Relaxed structures from a DFT study of the L12 Al3Sc(111) / about 10 Å of melt-quenched TaN / L12 Al3Sc(111) junction

They can include metastable forms and reference structures, such as a clean host or a free molecule. Learned potentials proposed many of the starting structures, and made any amorphous part.

One of the parted halves (36 Al and 12 Sc atoms), relaxed in r2SCAN with the first 24 atoms held:
48
Lattice="10.0101 0 0 -5.005 8.669 0 0 0 45" pbc="T T F"
Sc 1.96 0.875 35.309
Al 6.965 0.875 35.309
Al -0.542 2.32 35.309
Al 4.463 2.32 35.309
Al 1.96 3.765 35.309
Sc 6.965 3.765 35.309
Al -0.542 5.21 35.309
Al 4.463 5.21 35.309
Al -3.045 6.654 35.309
Sc 1.96 6.654 35.309
Al -0.542 8.099 35.309
Al 4.463 8.099 35.309
Al 3.628 0.875 37.668
Sc 8.633 0.875 37.668
Al 1.126 2.32 37.668
Al 6.131 2.32 37.668
Al -1.377 3.765 37.668
Sc 3.628 3.765 37.668
Al 1.126 5.21 37.668
Al 6.131 5.21 37.668
Sc -1.377 6.654 37.668
Al 3.628 6.654 37.668
Al -3.879 8.099 37.668
Al 1.126 8.099 37.668
Al 3.596 0.875 30.47
Al 1.14 2.294 30.47
Al 6.145 2.346 30.47
Al -1.409 3.765 30.471
Al 1.14 5.236 30.47
Al 6.145 5.183 30.47
Al 3.596 6.654 30.471
Al -3.865 8.126 30.47
Al 1.14 8.073 30.469
Sc 8.632 0.875 30.612
Sc 3.627 3.765 30.612
Sc -1.378 6.654 30.613
Al 0.321 0.875 32.912
Al 2.776 2.291 32.908
Al 7.782 2.348 32.908
Al 5.326 3.765 32.912
Al -2.229 5.181 32.908
Al 2.777 5.238 32.908
Al 0.321 6.654 32.912
Al -2.229 8.128 32.908
Al 2.777 8.071 32.908
Sc 5.295 0.875 32.954
Sc 0.29 3.765 32.954
Sc 5.295 6.654 32.954

One of the parted halves (36 Al and 12 Sc atoms), relaxed in r2SCAN with the first 24 atoms held:
48
Lattice="10.0101 0 0 -5.005 8.669 0 0 0 45" pbc="T T F"
Al 1.668 0 6.5
Sc 6.673 0 6.5
Al -0.834 1.445 6.5
Al 4.171 1.445 6.5
Sc 1.668 2.89 6.5
Al 6.673 2.89 6.5
Al -0.834 4.335 6.5
Al 4.171 4.335 6.5
Sc -3.337 5.779 6.5
Al 1.668 5.779 6.5
Al -0.834 7.224 6.5
Al 4.171 7.224 6.5
Sc 3.337 0 8.859
Al 8.342 0 8.859
Al 0.834 1.445 8.859
Al 5.839 1.445 8.859
Sc -1.668 2.89 8.859
Al 3.337 2.89 8.859
Al 0.834 4.335 8.859
Al 5.839 4.335 8.859
Al -1.668 5.779 8.859
Sc 3.337 5.779 8.859
Al -4.171 7.224 8.859
Al 0.834 7.224 8.859
Sc 0.002 0 11.215
Sc 5.007 2.89 11.215
Sc 0.002 5.779 11.215
Al 4.976 0 11.256
Al 2.52 1.416 11.26
Al 7.525 1.473 11.26
Al -0.029 2.89 11.256
Al -2.485 4.306 11.26
Al 2.52 4.363 11.26
Al 4.976 5.779 11.256
Al 2.52 7.196 11.26
Al -2.485 7.253 11.259
Sc 6.675 0 13.554
Sc 1.67 2.89 13.554
Sc -3.335 5.78 13.554
Al 1.701 0 13.697
Al 4.157 1.418 13.698
Al -0.848 1.471 13.699
Al 6.706 2.89 13.697
Al -0.848 4.308 13.699
Al 4.157 4.361 13.699
Al 1.701 5.78 13.697
Al 4.157 7.198 13.698
Al -0.848 7.251 13.698

One of the parted halves (54 Al, 36 N, 18 Sc and 36 Ta atoms), relaxed in r2SCAN with the first 24 atoms held:
144
Lattice="10.0101 0 0 -5.005 8.669 0 0 0 45" pbc="T T F"
Al 3.382 0.578 35.337
Sc 8.387 0.578 35.337
Al 0.879 2.023 35.337
Al 5.884 2.023 35.337
Al -1.623 3.468 35.337
Sc 3.382 3.468 35.337
Al 0.879 4.913 35.337
Al 5.884 4.913 35.337
Sc -1.623 6.357 35.337
Al 3.382 6.357 35.337
Al -4.126 7.802 35.337
Al 0.879 7.802 35.337
Sc 1.714 0.578 37.696
Al 6.719 0.578 37.696
Al -0.789 2.023 37.696
Al 4.216 2.023 37.696
Al 1.714 3.468 37.696
Sc 6.719 3.468 37.696
Al -0.789 4.913 37.696
Al 4.216 4.913 37.696
Al -3.292 6.357 37.696
Sc 1.714 6.357 37.696
Al -0.789 7.802 37.696
Al 4.216 7.802 37.696
Al 5.767 4.286 15.499
Al -1.566 5.841 15.517
Al 0.827 7.369 15.716
Al 3.403 8.563 15.735
Al 5.811 7.035 15.858
Al 3.277 2.678 15.997
Al 0.871 1.147 16.139
Sc 8.361 2.79 16.241
Sc 3.25 5.677 16.254
Sc -1.793 8.567 16.688
Al 5.908 1.303 16.859
N 6.362 3.207 16.972
N 4.268 7.337 17.008
N 0.211 2.578 17.206
N -1.091 5.046 17.198
N 7.746 0.949 17.252
Al 0.696 4.391 17.298
N 2.713 3.945 17.418
N 1.485 6.258 17.364
N 4.086 1.623 17.616
N 5.696 5.433 18.284
Ta -0.257 6.79 18.343
Ta 4.735 3.496 18.363
Ta 2.629 7.881 18.44
Ta 7.454 4.381 18.45
Ta 1.92 2.296 18.576
N -2.173 7.589 18.621
Ta -4.327 7.655 18.613
Ta -0.895 1.721 18.93
Ta 2.4 5.163 19.307
N 0.753 8.445 19.29
N 3.872 6.679 19.555
Ta 3.872 0.605 19.667
N -1.237 3.592 19.734
N 6.121 3.343 19.915
Ta 5.216 5.398 20.435
Ta 6.69 1.089 20.622
Ta -2.219 6.825 20.624
Ta 0.441 3.892 20.794
Ta 1.113 0.993 21.036
N 8.873 1.293 21.001
Ta 0.648 6.932 20.956
Ta 3.393 3.113 21.142
Ta 3.682 7.859 21.21
N 4.691 1.524 21.386
Ta 7.463 4.016 21.399
N -0.84 5.45 21.479
N 6.629 5.731 22.057
N 4.288 6.168 22.23
Ta -1.216 8.647 22.587
Ta 8.687 1.852 22.917
Ta -4.052 7.515 22.885
Ta 2.417 5.437 23.032
N 1.885 0.816 23.058
Ta 5.753 2.173 23.074
N 3.525 3.441 23.171
Ta 1.375 2.831 23.393
Ta -0.524 5.317 23.436
N 3.93 8.52 23.431
Ta 5.257 4.88 23.537
Ta 1.84 8.149 23.497
N -2.029 7.33 24.014
N 5.106 0.49 24.164
N -0.457 3.393 24.318
N 0.936 6.374 24.428
N 3.715 5.511 24.881
N 5.543 3.157 24.988
Ta 7.595 3.697 25.045
Ta 1.869 0.506 25.116
Ta 4.305 7.527 25.309
Ta 3.362 3.479 25.369
Ta -2.987 6.326 25.47
Ta -0.451 7.579 25.473
N 2.419 8.332 25.744
Ta 6.192 1.295 25.849
Ta 0.266 2.587 26.105
Ta 2.083 6.066 26.115
N 0.233 0.483 26.439
N 8.121 2.275 26.508
N 1.688 4.096 26.532
N -2.227 8.021 26.757
N -2.582 4.812 26.895
N 5.411 6.529 27.024
N 0.282 6.498 27.185
Al 3.623 1.014 27.262
Al 5.667 4.7 27.599
Sc 8.428 0.603 27.727
Al -3.885 8.112 27.84
Al -1.79 3.48 28.034
Al 0.644 4.718 28.103
Sc -1.607 6.375 28.127
Al 3.827 6.408 28.226
Al 0.831 8.032 28.19
Sc 3.167 3.552 28.339
Al 5.748 2.074 28.453
Al 0.842 2.02 28.688
Al -0.809 4.9 30.543
Sc 1.762 6.322 30.504
Al -3.274 6.356 30.547
Al 4.232 7.834 30.504
Sc 1.755 0.51 30.641
Al 6.761 0.568 30.591
Al -0.861 1.962 30.636
Al 4.194 2.023 30.634
Sc 6.705 3.486 30.597
Al 4.254 4.932 30.592
Al -0.737 7.795 30.566
Al 1.721 3.46 30.705
Sc 5.045 0.576 32.949
Al 0.054 6.361 32.94
Sc 5.06 6.367 32.933
Al 2.549 7.797 32.939
Al 0.03 0.577 32.972
Al 2.536 2.015 33.004
Al 7.542 2.019 32.975
Sc 0.029 3.474 32.963
Al 5.043 3.471 32.963
Al -2.453 4.923 32.96
Al 2.544 4.936 32.974
Al -2.446 7.78 32.976
